Relaxed structures: Fm-3m BaF2(110) on F-43m BeSe(110)

2 cells of BaF2(110) on 3 of BeSe(110), with [001] along [1-1-2]; the film is strained by +2.6% and +2.6% in the plane and −2.2% along its normal. The learned potential PET-MAD placed the film on the substrate, for up to three pairs of terminations. DFT then relaxed up to 6 Å on each side of the interface, with the rest of the substrate held and the rest of the film rigid, and the same atoms of each slab alone.

The interface (18 Ba, 30 Be, 36 F and 30 Se atoms), relaxed in r2SCAN+rVV10:
114
Lattice="3.6455 5.1555 0 -7.291 5.1555 0 0 0 50.4" pbc="T T F"
Se 0.002 1.208 7.019
Se -3.643 6.363 7.019
Se 0.002 6.363 7.019
Be -1.821 2.209 7.566
Be -5.466 7.365 7.566
Be -1.821 7.365 7.566
Be 0.003 0.011 8.897
Be -3.643 5.167 8.897
Be 0.003 5.167 8.897
Se -5.467 3.871 8.959
Se -1.821 3.871 8.959
Se 1.824 3.871 8.959
Se 0.001 1.28 10.766
Be -1.821 2.573 10.788
Se -3.645 6.436 10.766
Se 0.001 6.436 10.766
Be -5.467 7.729 10.788
Be -1.821 7.729 10.788
Be 0 0 12.587
Se -5.468 3.867 12.587
Se -1.823 3.867 12.587
Se 1.823 3.867 12.587
Be -3.646 5.155 12.587
Be 0 5.155 12.587
Se 0 1.289 14.41
Be -1.823 2.578 14.41
Be 1.823 2.578 14.41
Se -3.646 6.444 14.41
Se 0 6.444 14.41
Be -1.823 7.733 14.41
Be 0 0 16.233
Se -5.468 3.867 16.233
Se -1.823 3.867 16.233
Se 1.823 3.867 16.233
Be -3.646 5.155 16.233
Be 0 5.155 16.233
Se 0 1.289 18.055
Be -1.823 2.578 18.055
Be 1.823 2.578 18.055
Se -3.646 6.444 18.055
Se 0 6.444 18.055
Be -1.823 7.733 18.055
Be -3.637 10.3 19.846
Se -1.824 3.859 19.892
Se 1.826 3.861 19.869
Be -3.647 5.162 19.898
Be -0.003 5.153 19.852
Se -1.82 9.014 19.88
Se 0.007 1.307 21.662
Se -3.635 6.413 21.733
Se -0.011 6.471 21.683
Be -5.424 7.701 21.696
Be -1.867 7.75 21.749
Be -1.819 2.591 21.765
Be -0.025 4.739 22.944
Be -3.62 9.998 23.071
Se 1.828 3.82 23.54
Be -3.629 5.122 23.64
Se -1.836 8.964 23.597
Se -1.783 3.767 23.656
F -3.599 5.889 24.909
Ba 0.287 5.337 26.403
F 2.836 5.375 26.388
Ba -3.612 8.055 26.394
F 1.178 3.04 26.846
F -1.125 7.418 26.828
F -0.998 4.149 28.346
F -4.359 6.477 28.407
Ba 0.098 1.449 28.473
Ba -3.646 3.928 28.503
F 1.078 6.609 28.533
F -2.664 9.256 28.551
F 0.982 2.738 30.606
F 2.758 5.238 30.627
F -2.685 5.259 30.62
Ba 0.04 5.265 30.602
Ba -3.602 7.838 30.604
F -0.882 7.815 30.593
Ba 0.041 1.391 32.739
Ba -3.605 3.969 32.739
F -0.885 3.951 32.739
F -4.53 6.529 32.739
F 0.964 6.567 32.739
F -2.681 9.145 32.739
F 0.964 2.7 34.868
F 2.761 5.24 34.868
F -2.681 5.278 34.868
Ba 0.041 5.258 34.868
Ba -3.605 7.835 34.868
F -0.885 7.818 34.868
Ba 0.041 1.391 36.997
Ba -3.605 3.969 36.997
F -0.885 3.951 36.998
F -4.53 6.529 36.998
F 0.964 6.567 36.997
F -2.681 9.145 36.997
F 0.963 2.699 39.149
F 2.764 5.245 39.148
F -2.682 5.277 39.149
Ba 0.04 5.258 39.115
Ba -3.606 7.836 39.115
F -0.881 7.823 39.148
F -0.879 3.959 41.27
F -4.524 6.536 41.27
F 0.961 6.559 41.268
F -2.685 9.137 41.268
Ba 0.041 1.39 41.362
Ba -3.605 3.968 41.362
F 2.689 5.132 43.343
Ba 0.04 5.256 43.268
F -0.957 7.71 43.343
Ba -3.605 7.834 43.268
F 1.039 2.799 43.354
F -2.606 5.377 43.354

The strained slab of Fm-3m BaF2(110) alone (18 Ba and 36 F atoms), relaxed in r2SCAN+rVV10:
54
Lattice="3.6455 5.1555 0 -7.291 5.1555 0 0 0 30.24" pbc="T T F"
F 1.04 2.794 6.636
F -2.604 5.369 6.63
F 2.687 5.119 6.658
Ba 0.051 5.255 6.727
F -0.961 7.693 6.66
Ba -3.595 7.834 6.728
Ba 0.05 1.393 8.629
Ba -3.597 3.968 8.627
F -0.87 3.959 8.726
F -4.516 6.536 8.725
F 0.975 6.564 8.724
F -2.669 9.142 8.725
F 0.973 2.703 10.845
F 2.775 5.246 10.848
F -2.672 5.284 10.847
F -0.869 7.827 10.845
Ba 0.051 5.263 10.879
Ba -3.594 7.838 10.88
Ba 0.05 1.395 12.995
Ba -3.595 3.973 12.995
F -0.875 3.955 12.996
F -4.521 6.533 12.996
F 0.974 6.571 12.995
F -2.672 9.149 12.995
F 0.974 2.704 15.124
F 2.77 5.244 15.125
F -2.672 5.282 15.124
Ba 0.05 5.262 15.124
Ba -3.595 7.84 15.124
F -0.875 7.822 15.125
Ba 0.05 1.395 17.253
Ba -3.595 3.973 17.253
F -0.875 3.955 17.254
F -4.521 6.533 17.254
F 0.974 6.571 17.254
F -2.672 9.149 17.254
F 0.973 2.703 19.405
F 2.774 5.249 19.405
F -2.673 5.281 19.405
Ba 0.049 5.262 19.372
Ba -3.597 7.84 19.372
F -0.872 7.827 19.405
F -0.869 3.963 21.526
F -4.515 6.54 21.526
F 0.97 6.563 21.524
F -2.676 9.141 21.524
Ba 0.05 1.394 21.619
Ba -3.595 3.972 21.619
Ba 0.05 5.26 23.524
Ba -3.596 7.838 23.524
F 1.049 2.803 23.61
F 2.698 5.136 23.6
F -2.597 5.381 23.61
F -0.947 7.713 23.6
